Relaxed crystal structures

PbNiF6 (R-3), relaxed in r2SCAN:
{"group": "R-3", "cell": {"a": 5.106, "c": 14.194}, "sites": [["Ni", "3a", 0, 0, 0], ["Pb", "3b", 0, 0, 0.5], ["F", "18f", 0.308, 0.3214, 0.0813]]}

PbCuF6 (P-1), relaxed in r2SCAN:
{"group": "P-1", "cell": {"a": 5.784, "b": 5.603, "c": 5.524, "alpha": 54.79, "beta": 55.69, "gamma": 53.06}, "sites": [["Cu", "1a", 0, 0, 0], ["Pb", "1h", 0.5, 0.5, 0.5], ["F", "2i", 0.3986, 0.1119, 0.7456], ["F", "2i", 0.7616, 0.3834, 0.0903], ["F", "2i", 0.1009, 0.7689, 0.3743]]}

PbHgF6 (R-3), relaxed in r2SCAN:
{"group": "R-3", "cell": {"a": 5.297, "c": 15.796}, "sites": [["Hg", "3a", 0, 0, 0], ["Pb", "3b", 0, 0, 0.5], ["F", "18f", 0.3338, 0.3498, 0.0889]]}

PbHgF8 (P4/mbm), relaxed in r2SCAN:
{"group": "P4/mbm", "cell": {"a": 6.148, "c": 7.852}, "sites": [["Pb", "2a", 0, 0, 0], ["Hg", "2c", 0, 0.5, 0.5], ["F", "4e", 0, 0, 0.25], ["F", "4f", 0, 0.5, 0.2563], ["F", "4g", 0.2495, 0.7495, 0], ["F", "4h", 0.28, 0.78, 0.5]]}

MnF4 (I4/mmm), relaxed in r2SCAN:
{"group": "I4/mmm", "cell": {"a": 3.719, "c": 8.331}, "sites": [["Mn", "2a", 0, 0, 0], ["F", "4c", 0, 0.5, 0], ["F", "4e", 0, 0, 0.2077]]}

PbHgF8 (C2/m), relaxed in r2SCAN:
{"group": "C2/m", "cell": {"a": 6.189, "b": 7.821, "c": 6.108, "beta": 92.75}, "sites": [["Pb", "2a", 0, 0, 0], ["Hg", "2d", 0, 0.5, 0.5], ["F", "4g", 0, 0.2544, 0], ["F", "4h", 0, 0.2563, 0.5], ["F", "4i", 0.2195, 0, 0.7592], ["F", "4i", 0.2629, 0, 0.2739]]}

PbCuF8 (C2/m), relaxed in r2SCAN:
{"group": "C2/m", "cell": {"a": 5.516, "b": 8.805, "c": 5.543, "beta": 90.01}, "sites": [["Pb", "2a", 0, 0, 0], ["Cu", "2d", 0, 0.5, 0.5], ["F", "4g", 0, 0.2214, 0], ["F", "4h", 0, 0.3029, 0.5], ["F", "4i", 0.2031, 0, 0.6633], ["F", "4i", 0.3359, 0, 0.2053]]}

CuF4 (Cmce), relaxed in r2SCAN:
{"group": "Cmce", "cell": {"a": 8.865, "b": 5.112, "c": 5.204}, "sites": [["Cu", "4a", 0, 0, 0], ["F", "8d", 0.1954, 0, 0], ["F", "8f", 0, 0.1902, 0.3082]]}

PbHgF8 (P-1), relaxed in r2SCAN:
{"group": "P-1", "cell": {"a": 8.679, "b": 8.724, "c": 5, "alpha": 64.51, "beta": 62.9, "gamma": 89.55}, "sites": [["Pb", "1a", 0, 0, 0], ["Pb", "1d", 0.5, 0, 0], ["Hg", "1c", 0, 0.5, 0], ["Hg", "1e", 0.5, 0.5, 0], ["F", "2i", 0.2585, -0.0102, 0.0026], ["F", "2i", 0.2248, 0.5033, -0.0055], ["F", "2i", 1.0151, 0.2399, -0.034], ["F", "2i", 0.5065, 0.2777, -0.0142], ["F", "2i", 0.856, 0.8868, 0.5126], ["F", "2i", 0.38, 0.8711, 0.5005], ["F", "2i", 0.8741, 0.3719, 0.4897], ["F", "2i", 0.382, 0.3766, 0.4875]]}

PbHgF8 (C2/m), relaxed in r2SCAN:
{"group": "C2/m", "cell": {"a": 6.186, "b": 5.988, "c": 9.919, "beta": 102.93}, "sites": [["Pb", "2a", 0, 0, 0], ["Hg", "2c", 0, 0, 0.5], ["F", "4e", 0.25, 0.25, 0], ["F", "4i", 0.0736, 0, 0.2022], ["F", "8j", 0.1634, 0.2258, 0.6161]]}
